Relaxed structures: P6/mmm LaGa2(10-12) on Pnma GdAlO3(100)

3 cells of LaGa2(10-12) on 3 of GdAlO3(100), with [10-1-1] along [01-1]; the film is strained by +4.6% and −0.5% in the plane and −1.4% along its normal. The learned potential PET-MAD placed the film on the substrate, for up to three pairs of terminations. DFT then relaxed up to 6 Å on each side of the interface, with the rest of the substrate held and the rest of the film rigid, and the same atoms of each slab alone.

The strained slab of P6/mmm LaGa2(10-12) alone (42 Ga and 21 La atoms), relaxed in r2SCAN+rVV10:
63
Lattice="5.2143 7.4027 0 -10.4287 7.4027 0 0 0 25.6" pbc="T T F"
La -0.589 1.908 6.859
La -4.067 4.374 6.86
La -7.542 6.84 6.859
Ga 1.356 4.66 7.519
Ga -2.121 7.128 7.518
Ga -5.596 9.595 7.517
Ga -1.149 4.809 7.706
Ga -4.625 7.276 7.704
Ga -8.101 9.743 7.703
La 0.819 7.596 8.464
La -2.657 10.065 8.465
La -6.134 12.531 8.464
Ga -2.384 3.053 9.202
Ga -5.862 5.519 9.199
Ga -9.336 7.989 9.202
Ga 3.818 8.158 9.594
Ga 0.343 10.628 9.599
Ga -3.135 13.095 9.597
La 0.615 3.608 10.435
La -2.862 6.076 10.435
La -6.337 8.544 10.435
Ga 2.6 6.423 10.975
Ga -0.877 8.89 10.974
Ga -4.353 11.358 10.975
Ga 0.214 6.741 11.595
Ga -3.262 9.209 11.595
Ga -6.739 11.675 11.594
La -3.005 2.171 12.271
La -6.482 4.639 12.271
La -9.958 7.107 12.271
Ga -1.008 5.007 12.97
Ga -4.484 7.475 12.97
Ga -7.96 9.943 12.97
Ga 0.038 2.792 13.473
Ga -3.438 5.26 13.473
Ga -6.914 7.728 13.473
La 2.047 5.639 14.121
La -1.429 8.107 14.121
La -4.906 10.574 14.121
Ga -1.188 1.054 14.916
Ga -4.664 3.522 14.916
Ga -8.14 5.99 14.916
Ga 1.586 8.695 15.458
Ga -1.89 11.163 15.458
Ga -5.367 13.63 15.458
La -1.591 4.174 15.929
La -5.067 6.641 15.929
La -8.543 9.109 15.929
Ga 0.276 6.825 16.67
Ga -3.2 9.293 16.67
Ga -6.676 11.761 16.67
Ga 1.303 4.584 17.096
Ga -2.173 7.051 17.096
Ga -5.649 9.519 17.096
La 3.276 7.39 17.905
La -0.201 9.857 17.905
La -3.677 12.325 17.905
Ga -0.113 2.57 18.087
Ga -3.59 5.038 18.087
Ga -7.066 7.505 18.087
Ga -2.546 2.821 18.626
Ga -6.023 5.289 18.626
Ga -9.499 7.757 18.626

The interface (42 Al, 42 Ga, 42 Gd, 21 La and 126 O atoms), relaxed in r2SCAN+rVV10:
273
Lattice="5.2143 7.4027 0 -10.4287 7.4027 0 0 0 44.8" pbc="T T F"
O -1.655 3.584 6.859
O -6.869 7.522 6.862
O -1.654 7.522 6.862
O 3.56 7.522 6.862
O -6.869 10.987 6.859
O -1.655 10.987 6.859
Gd -7.657 5.554 7.542
Gd -2.443 5.554 7.542
Gd 2.772 5.554 7.542
O 0.436 1.851 7.593
O -4.779 9.254 7.593
O 0.436 9.254 7.593
O -5.447 5.552 7.816
O -0.232 5.552 7.816
O -5.447 12.955 7.816
Al -0.124 0.094 7.86
Gd -2.57 1.854 7.919
Al -0.125 3.608 7.859
Al -5.338 7.497 7.86
Al -0.124 7.496 7.86
Gd -7.784 9.257 7.919
Gd -2.57 9.257 7.919
Al -5.339 11.011 7.859
Al -0.125 11.011 7.859
O -3.705 3.995 8.803
O 1.509 3.995 8.803
O -8.919 7.107 8.804
O -3.705 7.107 8.804
O 1.51 7.107 8.804
O -3.705 11.398 8.803
O -1.053 3.387 9.403
O -6.265 7.714 9.406
O -1.051 7.714 9.406
O 4.163 7.714 9.406
O -6.267 10.79 9.403
O -1.053 10.79 9.403
Gd -5.101 5.552 10.14
Gd 0.113 5.552 10.14
Gd -5.101 12.955 10.14
O -8.257 9.254 10.3
O -3.042 9.254 10.3
O 2.172 9.254 10.3
Al -2.61 3.687 10.396
Al -7.825 7.417 10.395
Al -2.61 7.417 10.395
Al 2.604 7.417 10.395
Al -7.824 11.089 10.396
Al -2.61 11.089 10.396
O -7.402 5.552 10.477
O -2.187 5.552 10.477
O 3.027 5.552 10.477
Gd -0.043 1.851 10.701
Gd -5.258 9.254 10.701
Gd -0.043 9.254 10.701
O -4.116 4.015 11.514
O 1.098 4.015 11.514
O -9.33 7.088 11.514
O -4.116 7.088 11.514
O 1.098 7.088 11.514
O -4.116 11.418 11.514
O -1.536 3.385 11.965
O -6.751 7.718 11.967
O -1.537 7.718 11.967
O 3.677 7.718 11.967
O -6.75 10.788 11.965
O -1.536 10.788 11.965
Gd -2.657 5.552 12.831
Gd 2.558 5.552 12.831
Gd -2.657 12.955 12.831
Al 0 0 13.047
O 0.397 1.851 12.965
Al -5.214 3.701 13.047
Al 0 3.701 13.047
Al -5.214 7.403 13.047
Al 0 7.403 13.047
O -4.818 9.253 12.965
O 0.397 9.253 12.965
Al -5.214 11.104 13.047
O -5.611 5.552 13.128
O -0.397 5.552 13.128
O -5.611 12.955 13.128
Gd -2.558 1.851 13.262
Gd -7.772 9.253 13.262
Gd -2.558 9.253 13.262
O -3.725 4.001 14.177
O 1.489 4.001 14.177
O -8.94 7.103 14.177
O -3.725 7.103 14.177
O 1.489 7.103 14.177
O -3.725 11.404 14.177
O -1.118 3.401 14.556
O -6.332 7.703 14.556
O -1.118 7.703 14.556
O 4.096 7.703 14.556
O -6.332 10.804 14.556
O -1.118 10.804 14.556
Gd -5.165 5.552 15.47
Gd 0.05 5.552 15.47
Gd -5.165 12.955 15.47
O -8.218 9.253 15.604
O -3.004 9.253 15.604
O 2.21 9.253 15.604
Al -2.607 3.701 15.686
Al 2.607 3.701 15.686
Al -7.822 7.403 15.686
Al -2.607 7.403 15.686
Al 2.607 7.403 15.686
Al -2.607 11.104 15.686
O -7.425 5.552 15.767
O -2.21 5.552 15.767
O 3.004 5.552 15.767
Gd -0.05 1.851 15.901
Gd -5.264 9.253 15.901
Gd -0.05 9.253 15.901
O -4.096 4.001 16.816
O 1.118 4.001 16.816
O -9.311 7.103 16.816
O -4.096 7.103 16.816
O 1.118 7.103 16.816
O -4.096 11.404 16.816
O -1.489 3.401 17.195
O -6.704 7.703 17.195
O -1.489 7.703 17.195
O 3.725 7.703 17.195
O -6.704 10.804 17.195
O -1.489 10.804 17.195
Gd -2.657 5.552 18.109
Gd 2.558 5.552 18.109
Gd -2.657 12.955 18.109
O 0.397 1.851 18.243
O -4.818 9.253 18.243
O 0.397 9.253 18.243
Al 0 0 18.325
Al -5.214 3.701 18.325
Al 0 3.701 18.325
Al -5.214 7.403 18.325
Al 0 7.403 18.325
Al -5.214 11.104 18.325
O -5.611 5.552 18.407
O -0.397 5.552 18.407
O -5.611 12.955 18.407
Gd -2.558 1.851 18.54
Gd -7.772 9.253 18.54
Gd -2.558 9.253 18.54
O -3.71 3.995 19.429
O 1.512 4.011 19.426
O -3.717 7.1 19.433
O 1.5 7.103 19.447
O -3.699 11.398 19.427
O -8.931 7.108 19.455
O -1.109 3.396 19.87
O -6.328 7.686 19.86
O -1.112 7.688 19.868
O 4.099 7.699 19.875
O -6.322 10.82 19.87
O -1.108 10.819 19.868
Gd 0.055 5.545 20.69
Gd -5.202 5.554 20.678
Gd -5.165 12.983 20.745
O -2.995 9.234 20.861
O -8.197 9.269 20.88
O 2.2 9.253 20.899
Al -2.616 3.689 20.967
Al 2.603 3.712 20.983
O -2.211 5.549 21.035
Al -7.833 7.429 21.009
Al -2.623 7.404 20.965
Al 2.604 7.402 21.002
Al -2.617 11.085 20.988
O -7.448 5.554 21.082
O 3.002 5.557 21.104
Gd -0.088 9.245 21.215
Gd -5.292 9.252 21.212
Gd -0.069 1.834 21.277
O -4.163 3.998 22.003
O 1.055 3.972 21.978
O -4.133 7.089 22.017
O 1.068 7.112 22.042
O -4.146 11.344 21.983
O -9.354 7.18 22.081
O -1.55 3.411 22.616
O -6.723 7.703 22.578
O -1.567 7.686 22.636
O 3.677 7.72 22.611
O -6.726 10.823 22.616
O -1.553 10.783 22.596
Gd -2.658 5.545 23.335
Gd -2.697 12.987 23.416
Al -5.182 3.739 23.49
Al 0.125 3.814 23.512
Gd 2.658 5.57 23.511
Al -5.144 7.332 23.499
Al 0.045 7.3 23.52
O 0.28 9.246 23.53
Al -5.095 11.141 23.501
O 0.276 1.91 23.632
O -4.933 9.221 23.572
O -5.49 12.942 23.606
O -0.471 5.543 23.701
Al -10.342 7.408 23.71
O -5.671 5.548 23.777
Gd 2.481 9.227 23.94
Gd -2.709 9.168 24.114
Gd -7.863 9.396 24.061
O 1.581 3.93 24.558
O -3.72 3.976 24.59
O 1.443 7.197 24.647
O -3.624 11.221 24.556
O -3.769 7.082 24.683
O -8.688 7.326 24.656
Ga 4.243 6.917 26.243
La -4.719 5.329 26.308
Ga -2.573 11.674 26.261
Ga 1.789 7.14 26.572
Ga -1.38 9.569 26.811
Ga -5.152 11.976 26.8
Ga 1.129 9.642 26.933
La -8.454 7.19 27.007
La -1.132 2.37 27.116
Ga -6.574 9.838 27.079
Ga 0.53 5.145 27.83
Ga -2.865 7.703 27.807
Ga -1.875 5.422 28.325
Ga 1.725 2.994 28.437
Ga -5.36 7.963 28.383
La 3.438 5.752 28.939
La -3.53 10.544 29.001
La -0.029 7.981 29.094
Ga -3.269 3.47 29.251
Ga 0.308 1.082 29.549
Ga -6.634 6.002 29.468
Ga -3.838 13.677 30.133
Ga -2.043 1.508 30.294
Ga -0.332 11.316 30.256
La -3.643 6.596 30.74
La -0.164 4.161 30.822
La -7.081 9.096 30.777
Ga 1.872 7.037 31.534
Ga -1.605 9.505 31.534
Ga -5.081 11.972 31.534
Ga 2.918 4.822 32.038
Ga -0.558 7.29 32.038
Ga -4.035 9.757 32.038
La -0.303 0.248 32.718
La -3.78 2.715 32.718
La -7.256 5.183 32.718
Ga 1.712 3.112 33.503
Ga -1.764 5.58 33.503
Ga -5.24 8.047 33.503
Ga -0.765 3.3 33.837
Ga -4.241 5.768 33.837
Ga -7.717 8.236 33.837
La 1.26 6.163 34.484
La -2.216 8.63 34.484
La -5.693 11.098 34.484
Ga -1.922 1.659 35.395
Ga -5.398 4.126 35.395
Ga -8.874 6.594 35.395
Ga 4.27 6.747 35.755
Ga 0.794 9.214 35.755
Ga -2.683 11.682 35.755
La 1.075 2.213 36.462
La -2.401 4.681 36.462
La -5.878 7.148 36.462
Ga 3.017 4.963 37.246
Ga -0.46 7.43 37.246
Ga -3.936 9.898 37.246
Ga 0.525 5.13 37.354
Ga -2.951 7.597 37.354
Ga -6.427 10.065 37.354
La 2.423 7.823 38.027
La -1.054 10.29 38.027
La -4.53 12.758 38.027

The strained slab of P6/mmm LaGa2(10-12) alone (42 Ga and 21 La atoms), relaxed in r2SCAN+rVV10:
63
Lattice="5.2143 7.4027 0 -10.4287 7.4027 0 0 0 25.6" pbc="T T F"
Ga 0.815 9.393 6.85
Ga -2.662 11.859 6.849
Ga 4.292 6.927 6.851
Ga 1.859 7.176 7.382
Ga -1.618 9.643 7.385
Ga -5.094 12.111 7.385
La -1.512 2.385 7.591
La -4.989 4.852 7.592
La -8.463 7.318 7.592
Ga 0.448 5.166 8.408
Ga -3.028 7.634 8.41
Ga -6.504 10.102 8.41
Ga 1.505 2.966 8.973
Ga -1.971 5.434 8.973
Ga -5.448 7.901 8.971
La 3.37 5.619 9.596
La -0.105 8.085 9.596
La -3.582 10.554 9.596
Ga 0.16 1.06 10.032
Ga -3.315 3.528 10.034
Ga -6.789 5.999 10.041
Ga 3.033 8.842 10.826
Ga -0.446 11.305 10.818
Ga -3.922 13.773 10.819
La -0.273 4.148 11.409
La -3.749 6.615 11.41
La -7.225 9.083 11.41
Ga 1.765 7.04 12.132
Ga -1.711 9.508 12.132
Ga -5.187 11.976 12.132
Ga 2.812 4.825 12.636
Ga -0.665 7.293 12.636
Ga -4.141 9.761 12.636
La 4.805 7.654 13.316
La 1.328 10.121 13.316
La -2.148 12.589 13.316
Ga 1.606 3.116 14.101
Ga -1.87 5.583 14.101
Ga -5.347 8.051 14.101
Ga -0.871 3.304 14.435
Ga -4.347 5.771 14.435
Ga -7.823 8.239 14.435
La 1.154 6.166 15.081
La -2.323 8.634 15.081
La -5.799 11.101 15.081
Ga -2.028 1.662 15.993
Ga -5.504 4.13 15.993
Ga -8.98 6.597 15.993
Ga 4.164 6.75 16.352
Ga 0.687 9.218 16.352
Ga -2.789 11.685 16.352
La 0.969 2.216 17.06
La -2.508 4.684 17.06
La -5.984 7.152 17.06
Ga 2.91 4.966 17.844
Ga -0.566 7.434 17.844
Ga -4.042 9.901 17.844
Ga 0.419 5.133 17.952
Ga -3.057 7.601 17.952
Ga -6.534 10.068 17.952
La 2.316 7.826 18.625
La -1.16 10.294 18.625
La -4.636 12.761 18.625
